Relaxed surfaces of MgTi5N6 (C2/m)

Miller indices refer to the conventional cell with roughly a = 5.2 Å, b = 9.0 Å, c = 5.2 Å, beta = 109.5°. A slab's termination, or an adsorbate's site, needn't be the most stable one. Unless it was free, the lattice is the bulk crystal's, which may come from another functional.

A (10-1) slab (4 Mg, 24 N and 20 Ti atoms), relaxed in RPBE:
48
Lattice="6.0494 0 0 0 9.0743 0 0 0 21.1484" pbc="T T F"
N 3.015 0 7.296
N 6.048 0 7.301
N 6.002 2.99 7.339
Mg 1.499 4.537 7.262
N 6.002 6.084 7.339
N 3.066 3 7.351
N 3.066 6.074 7.351
Ti 1.506 1.487 7.504
Ti 4.547 1.504 7.508
Ti 4.524 4.537 7.487
Ti 1.506 7.587 7.504
Ti 4.547 7.57 7.508
Ti 0.024 0 9.498
Mg 3.039 0 9.522
N 1.507 1.51 9.489
N 4.549 1.521 9.472
Ti 2.967 3.061 9.519
N 1.509 4.537 9.48
N 4.515 4.537 9.472
Ti 2.967 6.014 9.519
N 1.507 7.564 9.489
N 4.549 7.553 9.472
Ti 0.027 3.068 9.556
Ti 0.027 6.006 9.556
Ti 1.47 1.469 11.592
Ti 4.579 1.476 11.629
Mg 4.507 4.537 11.627
Ti 1.47 7.605 11.592
Ti 4.579 7.598 11.629
N 3.031 0 11.676
N 6.036 0 11.669
N 2.997 3.016 11.677
N 6.039 3.027 11.66
Ti 1.472 4.537 11.65
N 6.039 6.047 11.66
N 2.997 6.058 11.677
Ti 2.998 3.033 13.641
Ti 6.04 3.05 13.644
Ti 2.998 6.041 13.641
Ti 6.04 6.024 13.644
Ti 3.022 0 13.661
N 1.544 1.547 13.809
N 4.48 1.537 13.798
N 1.498 4.537 13.847
N 1.544 7.528 13.809
N 4.48 7.538 13.798
Mg 6.047 0 13.887
N 4.531 4.537 13.852

A (10-1) slab with CO added as an adsorbate (1 C, 4 Mg, 24 N, 1 O and 20 Ti atoms), relaxed in RPBE with the first 24 atoms held:
50
Lattice="6.0494 0 0 0 9.0743 0 0 0 21.1484" pbc="T T F"
N 3.015 0 6.046
Mg 1.499 4.537 6.012
N 6.048 0 6.051
N 3.066 3 6.101
N 6.002 2.99 6.089
N 3.066 6.074 6.101
N 6.002 6.084 6.089
Ti 4.524 4.537 6.237
Ti 1.506 1.487 6.254
Ti 4.547 1.504 6.258
Ti 1.506 7.587 6.254
Ti 4.547 7.57 6.258
Ti 0.024 0 8.248
N 1.507 1.51 8.239
N 4.549 1.521 8.222
N 1.509 4.537 8.23
N 4.515 4.537 8.222
N 1.507 7.564 8.239
N 4.549 7.553 8.222
Mg 3.039 0 8.272
Ti 0.027 3.068 8.306
Ti 2.967 3.061 8.269
Ti 0.027 6.006 8.306
Ti 2.967 6.014 8.269
Ti 1.467 7.596 10.334
N 3.032 0 10.421
Ti 1.462 1.477 10.357
Ti 4.591 1.496 10.4
N 2.996 3.015 10.429
N 6.038 3.02 10.391
Ti 1.454 4.504 10.415
Mg 4.511 4.529 10.383
N 6.038 6.042 10.413
N 2.991 6.054 10.419
Ti 4.58 7.598 10.369
N 6.036 9.073 10.42
Ti 3.021 -0.001 12.402
Ti 3.005 3.034 12.393
Ti 2.999 6.037 12.382
Ti 6.031 6.03 12.393
N 1.56 1.525 12.546
N 4.458 1.507 12.536
Ti 6.048 3.027 12.502
N 4.483 7.528 12.539
N 1.517 4.553 12.581
N 4.514 4.551 12.591
N 1.541 7.519 12.551
Mg 6.046 9.06 12.639
C 0.002 2.966 14.709
O 0.014 2.887 15.861

A (10-1) slab with CO added as an adsorbate (1 C, 4 Mg, 24 N, 1 O and 20 Ti atoms), relaxed in RPBE with the first 24 atoms held:
50
Lattice="6.0494 0 0 0 9.0743 0 0 0 21.1484" pbc="T T F"
N 3.015 0 6.046
Mg 1.499 4.537 6.012
N 6.048 0 6.051
N 3.066 3 6.101
N 6.002 2.99 6.089
N 3.066 6.074 6.101
N 6.002 6.084 6.089
Ti 4.524 4.537 6.237
Ti 1.506 1.487 6.254
Ti 4.547 1.504 6.258
Ti 1.506 7.587 6.254
Ti 4.547 7.57 6.258
Ti 0.024 0 8.248
N 1.507 1.51 8.239
N 4.549 1.521 8.222
N 1.509 4.537 8.23
N 4.515 4.537 8.222
N 1.507 7.564 8.239
N 4.549 7.553 8.222
Mg 3.039 0 8.272
Ti 0.027 3.068 8.306
Ti 2.967 3.061 8.269
Ti 0.027 6.006 8.306
Ti 2.967 6.014 8.269
Ti 1.468 1.467 10.345
Ti 1.467 7.608 10.346
N 3.032 0 10.423
N 6.037 0 10.424
Ti 4.582 1.474 10.38
N 2.997 3.017 10.422
N 6.04 3.026 10.408
Ti 1.473 4.537 10.395
Mg 4.508 4.537 10.375
N 6.039 6.048 10.408
N 2.996 6.058 10.422
Ti 4.582 7.601 10.381
Ti 3.02 0.001 12.405
Ti 3 3.032 12.384
Ti 6.04 3.046 12.39
Ti 2.999 6.043 12.384
Ti 6.039 6.027 12.39
N 4.476 1.546 12.542
N 4.475 7.528 12.542
N 1.549 1.554 12.551
N 1.498 4.537 12.592
N 4.533 4.538 12.6
N 1.549 7.521 12.551
Mg 6.046 0 12.728
C 5.928 9.016 15.146
O 5.814 8.956 16.283
